Relaxed structures from a DFT study of an adlayer of atomic Zn on Ni(111)

They can include metastable forms and reference structures, such as a clean host or a free molecule. Learned potentials proposed many of the starting structures, and made any amorphous part.

A slab (Ni64Zn14, net moment 34.5 μB), relaxed in rev-vdW-DF2 with the first 32 atoms held:
78
Lattice="9.8909 0 0 -4.9455 8.5658 0 0 0 22.5" pbc="T T F"
Ni 0 0 6
Ni 2.473 0 6
Ni 4.946 0 6
Ni 7.418 0 6
Ni -1.236 2.141 6
Ni 1.236 2.141 6
Ni 3.709 2.141 6
Ni 6.182 2.141 6
Ni -2.473 4.283 6
Ni 0 4.283 6
Ni 2.473 4.283 6
Ni 4.946 4.283 6
Ni -3.709 6.424 6
Ni -1.236 6.424 6
Ni 1.236 6.424 6
Ni 3.709 6.424 6
Ni 0 1.428 8.019
Ni 2.473 1.428 8.019
Ni 4.946 1.428 8.019
Ni 7.418 1.428 8.019
Ni -1.236 3.569 8.019
Ni 1.236 3.569 8.019
Ni 3.709 3.569 8.019
Ni 6.182 3.569 8.019
Ni -2.473 5.71 8.019
Ni 0 5.71 8.019
Ni 2.473 5.71 8.019
Ni 4.946 5.71 8.019
Ni -3.709 7.852 8.019
Ni -1.236 7.852 8.019
Ni 1.236 7.852 8.019
Ni 3.709 7.852 8.019
Ni 1.238 0.714 10.028
Ni 3.711 0.714 10.033
Ni 6.182 0.71 10.029
Ni 8.655 0.714 10.032
Ni 0 2.857 10.032
Ni 2.474 2.856 10.033
Ni 4.945 2.855 10.021
Ni 7.421 2.855 10.02
Ni -1.232 5 10.029
Ni 1.237 4.997 10.039
Ni 3.707 4.999 10.029
Ni 6.183 5 10.021
Ni -2.471 7.137 10.033
Ni 0.002 7.138 10.038
Ni 2.473 7.138 10.038
Ni 4.947 7.138 10.033
Ni 6.19 2.15 12.03
Ni 4.961 4.277 12.029
Ni 7.416 4.275 12.032
Ni 0.012 0 12.055
Ni 2.477 0 12.059
Ni 4.955 0.002 12.069
Ni 7.423 0.002 12.065
Ni -1.236 2.142 12.059
Ni 1.245 2.136 12.055
Ni 3.724 2.144 12.061
Ni 0.002 4.28 12.067
Ni 2.484 4.282 12.066
Ni -1.232 6.42 12.069
Ni 1.242 6.423 12.07
Ni 3.717 6.42 12.064
Ni 6.189 6.411 12.065
Zn 6.179 3.563 14.079
Zn 3.756 0.768 14.182
Zn 8.622 0.761 14.178
Zn 6.192 0.937 14.153
Zn -0.059 2.86 14.176
Zn 2.541 2.865 14.179
Zn -1.427 4.877 14.156
Zn 3.907 4.883 14.155
Zn 1.243 4.986 14.227
Zn -2.494 7.072 14.179
Zn 0 7.139 14.227
Zn 2.487 7.137 14.226
Zn 4.973 7.073 14.177
Zn 1.24 0.713 14.264

A slab (Ni64Zn14, net moment 34.2 μB), relaxed in rev-vdW-DF2 with the first 32 atoms held:
78
Lattice="9.8909 0 0 -4.9455 8.5658 0 0 0 22.5" pbc="T T F"
Ni 0 0 6
Ni 2.473 0 6
Ni 4.946 0 6
Ni 7.418 0 6
Ni -1.236 2.141 6
Ni 1.236 2.141 6
Ni 3.709 2.141 6
Ni 6.182 2.141 6
Ni -2.473 4.283 6
Ni 0 4.283 6
Ni 2.473 4.283 6
Ni 4.946 4.283 6
Ni -3.709 6.424 6
Ni -1.236 6.424 6
Ni 1.236 6.424 6
Ni 3.709 6.424 6
Ni 0 1.428 8.019
Ni 2.473 1.428 8.019
Ni 4.946 1.428 8.019
Ni 7.418 1.428 8.019
Ni -1.236 3.569 8.019
Ni 1.236 3.569 8.019
Ni 3.709 3.569 8.019
Ni 6.182 3.569 8.019
Ni -2.473 5.71 8.019
Ni 0 5.71 8.019
Ni 2.473 5.71 8.019
Ni 4.946 5.71 8.019
Ni -3.709 7.852 8.019
Ni -1.236 7.852 8.019
Ni 1.236 7.852 8.019
Ni 3.709 7.852 8.019
Ni 1.238 0.711 10.039
Ni 3.711 0.708 10.03
Ni 6.185 0.708 10.03
Ni 8.659 0.711 10.038
Ni 0.003 2.852 10.035
Ni 2.473 2.853 10.029
Ni 4.948 2.852 10.009
Ni 7.423 2.853 10.028
Ni -1.235 4.994 10.032
Ni 1.239 4.994 10.03
Ni 3.71 4.996 10.029
Ni 6.186 4.996 10.03
Ni -2.47 7.135 10.036
Ni 0.002 7.137 10.032
Ni 2.476 7.136 10.035
Ni 4.949 7.137 10.039
Ni 3.725 2.14 12.031
Ni 6.183 2.14 12.028
Ni 4.95 4.263 12.031
Ni 4.951 0.004 12.061
Ni -1.233 2.136 12.06
Ni 1.251 2.136 12.063
Ni 0.006 4.279 12.052
Ni 2.485 4.273 12.056
Ni 7.416 4.271 12.06
Ni -1.23 6.418 12.058
Ni 1.24 6.419 12.052
Ni 3.719 6.41 12.062
Ni 6.187 6.41 12.066
Ni -4.938 8.558 12.067
Ni -2.464 8.563 12.066
Ni 2.477 8.562 12.061
Zn 7.245 1.53 14.147
Zn 4.963 2.84 14.081
Zn 0.014 1.427 14.216
Zn 2.681 1.536 14.152
Zn -1.281 3.546 14.17
Zn 1.314 3.556 14.172
Zn 4.955 5.474 14.15
Zn -2.5 5.643 14.172
Zn 2.523 5.656 14.168
Zn -3.689 7.839 14.215
Zn 3.715 7.841 14.219
Zn -1.194 7.909 14.172
Zn 1.23 7.909 14.173
Zn 0.016 5.704 14.252

A slab (Ni64Zn16, net moment 33.8 μB), relaxed in rev-vdW-DF2 with the first 32 atoms held:
80
Lattice="9.8909 0 0 -4.9455 8.5658 0 0 0 22.5" pbc="T T F"
Ni 0 0 6
Ni 2.473 0 6
Ni 4.946 0 6
Ni 7.418 0 6
Ni -1.236 2.141 6
Ni 1.236 2.141 6
Ni 3.709 2.141 6
Ni 6.182 2.141 6
Ni -2.473 4.283 6
Ni 0 4.283 6
Ni 2.473 4.283 6
Ni 4.946 4.283 6
Ni -3.709 6.424 6
Ni -1.236 6.424 6
Ni 1.236 6.424 6
Ni 3.709 6.424 6
Ni 0 1.428 8.019
Ni 2.473 1.428 8.019
Ni 4.946 1.428 8.019
Ni 7.418 1.428 8.019
Ni -1.236 3.569 8.019
Ni 1.236 3.569 8.019
Ni 3.709 3.569 8.019
Ni 6.182 3.569 8.019
Ni -2.473 5.71 8.019
Ni 0 5.71 8.019
Ni 2.473 5.71 8.019
Ni 4.946 5.71 8.019
Ni -3.709 7.852 8.019
Ni -1.236 7.852 8.019
Ni 1.236 7.852 8.019
Ni 3.709 7.852 8.019
Ni 1.237 0.712 10.035
Ni 3.709 0.712 10.035
Ni 6.182 0.712 10.035
Ni 8.655 0.712 10.035
Ni 0 2.853 10.035
Ni 2.473 2.853 10.035
Ni 4.946 2.853 10.035
Ni 7.419 2.853 10.035
Ni -1.236 4.995 10.035
Ni 1.237 4.995 10.035
Ni 3.709 4.995 10.035
Ni 6.182 4.995 10.035
Ni -2.472 7.136 10.035
Ni 0 7.136 10.035
Ni 2.473 7.136 10.035
Ni 4.946 7.136 10.035
Ni -1.235 2.137 12.058
Ni 1.238 2.137 12.058
Ni 3.711 2.137 12.057
Ni 6.183 2.137 12.057
Ni -2.471 4.279 12.057
Ni 0.002 4.278 12.057
Ni 2.474 4.279 12.057
Ni 4.947 4.279 12.057
Ni -3.707 6.42 12.058
Ni -1.235 6.42 12.057
Ni 1.238 6.42 12.058
Ni 3.711 6.42 12.057
Ni -2.471 8.561 12.057
Ni 0.002 8.561 12.057
Ni 2.474 8.561 12.057
Ni 4.947 8.561 12.058
Zn 0 1.423 14.224
Zn 2.473 1.423 14.224
Zn 4.946 1.423 14.224
Zn 7.419 1.423 14.224
Zn -1.236 3.564 14.224
Zn 1.237 3.564 14.224
Zn 3.709 3.564 14.223
Zn 6.182 3.564 14.222
Zn -2.472 5.706 14.224
Zn 0 5.706 14.224
Zn 2.473 5.706 14.224
Zn 4.946 5.705 14.223
Zn -3.709 7.847 14.224
Zn -1.236 7.847 14.224
Zn 1.237 7.847 14.224
Zn 3.709 7.847 14.224

A slab (Ni64Zn16, net moment 34.6 μB), relaxed in rev-vdW-DF2 with the first 32 atoms held:
80
Lattice="9.8909 0 0 -4.9455 8.5658 0 0 0 22.5" pbc="T T F"
Ni 0 0 6
Ni 2.473 0 6
Ni 4.946 0 6
Ni 7.418 0 6
Ni -1.236 2.141 6
Ni 1.236 2.141 6
Ni 3.709 2.141 6
Ni 6.182 2.141 6
Ni -2.473 4.283 6
Ni 0 4.283 6
Ni 2.473 4.283 6
Ni 4.946 4.283 6
Ni -3.709 6.424 6
Ni -1.236 6.424 6
Ni 1.236 6.424 6
Ni 3.709 6.424 6
Ni 0 1.428 8.019
Ni 2.473 1.428 8.019
Ni 4.946 1.428 8.019
Ni 7.418 1.428 8.019
Ni -1.236 3.569 8.019
Ni 1.236 3.569 8.019
Ni 3.709 3.569 8.019
Ni 6.182 3.569 8.019
Ni -2.473 5.71 8.019
Ni 0 5.71 8.019
Ni 2.473 5.71 8.019
Ni 4.946 5.71 8.019
Ni -3.709 7.852 8.019
Ni -1.236 7.852 8.019
Ni 1.236 7.852 8.019
Ni 3.709 7.852 8.019
Ni 1.237 0.712 10.031
Ni 3.71 0.712 10.031
Ni 6.182 0.712 10.031
Ni 8.655 0.712 10.031
Ni 0.001 2.853 10.031
Ni 2.473 2.853 10.031
Ni 4.946 2.853 10.031
Ni 7.419 2.853 10.031
Ni -1.236 4.995 10.031
Ni 1.237 4.995 10.031
Ni 3.71 4.995 10.031
Ni 6.182 4.995 10.031
Ni -2.472 7.136 10.031
Ni 0 7.136 10.031
Ni 2.473 7.136 10.031
Ni 4.946 7.136 10.031
Ni 1.238 2.136 12.057
Ni 3.711 2.136 12.057
Ni 6.183 2.137 12.056
Ni 8.656 2.136 12.057
Ni 0.002 4.278 12.057
Ni 2.474 4.277 12.057
Ni 4.947 4.277 12.057
Ni 7.42 4.278 12.057
Ni -1.235 6.419 12.056
Ni 1.238 6.419 12.056
Ni 3.711 6.419 12.057
Ni 6.183 6.419 12.057
Ni -2.471 8.561 12.057
Ni 0.001 8.56 12.057
Ni 2.474 8.561 12.057
Ni 4.947 8.561 12.056
Zn 1.237 0.705 14.228
Zn 3.709 0.705 14.229
Zn 6.182 0.705 14.226
Zn 8.656 0.705 14.229
Zn 0 2.846 14.228
Zn 2.473 2.846 14.229
Zn 4.946 2.846 14.23
Zn 7.419 2.846 14.23
Zn -1.236 4.988 14.228
Zn 1.237 4.987 14.228
Zn 3.71 4.987 14.228
Zn 6.183 4.988 14.228
Zn -2.472 7.129 14.228
Zn 0 7.129 14.228
Zn 2.473 7.129 14.227
Zn 4.946 7.129 14.228
